Relaxed point defects in GeAl3Ni4 (Im-3m)

Each is one defect in a periodic cell, named by the atoms that it adds and removes. Nearby atoms may have rearranged, and its site needn't be the most stable one. Unless it was free, the lattice is the bulk crystal's, which may come from another functional.

One Ni vacancy (Al24Ge8Ni31), relaxed in r2SCAN:
63
Lattice="5.7347 5.7347 -5.7347 5.7347 5.7347 5.7347 5.7347 -5.7347 5.7347" pbc="T T T"
Ni 4.316 4.316 -4.307
Ge 2.876 2.876 -2.873
Al 5.725 2.862 -2.86
Al 5.762 5.762 -2.907
Ni 7.168 4.329 -1.461
Ni 4.274 1.434 -1.406
Ni 7.165 1.437 -1.434
Ni 4.301 4.301 -1.434
Ni 7.165 7.165 -1.41
Ge 0.025 0.025 0.025
Al 2.828 0.027 0.027
Al 2.84 2.84 0.039
Al 5.74 2.878 -0.007
Al 8.597 2.875 -0.01
Ge 5.726 5.726 0.006
Al 8.612 5.727 0.005
Al 8.609 8.609 0.006
Ni 4.274 -1.406 1.434
Ni 7.165 -1.434 1.437
Ni 4.325 1.431 1.431
Ni 7.168 1.434 1.434
Ni 10.012 1.437 1.437
Ni 4.286 4.286 1.439
Ni 7.172 4.301 1.431
Ni 10.063 4.274 1.434
Ni 7.168 7.168 1.434
Ni 10.036 7.165 1.437
Al 2.84 0.039 2.84
Ge 2.843 2.843 2.843
Al 11.509 2.84 2.84
Ge 2.876 -2.873 2.876
Al 5.725 -2.86 2.862
Al 5.74 -0.007 2.878
Al 8.597 -0.01 2.875
Al 5.741 2.874 2.874
Ge 8.596 2.876 2.876
Al 5.728 5.728 2.862
Al 8.61 5.725 2.862
Al 11.462 5.74 2.878
Ni 4.316 -4.307 4.316
Ni 7.168 -1.461 4.329
Ni 4.301 -1.434 4.301
Ni 4.286 1.439 4.286
Ni 7.172 1.431 4.301
Ni 10.063 1.434 4.274
Ni 4.301 4.301 4.301
Ni 7.163 4.316 4.316
Ni 10.036 4.301 4.301
Ni 12.909 4.286 4.286
Ni 7.171 7.171 4.277
Ge 5.726 0.006 5.726
Al 8.612 0.005 5.727
Al 5.728 2.862 5.728
Al 8.61 2.862 5.725
Al 11.462 2.878 5.74
Ge 11.475 5.726 5.726
Al 14.331 5.728 5.728
Al 5.762 -2.907 5.762
Ni 7.165 -1.41 7.165
Ni 7.168 1.434 7.168
Ni 10.036 1.437 7.165
Ni 7.171 4.277 7.171
Al 8.609 0.006 8.609
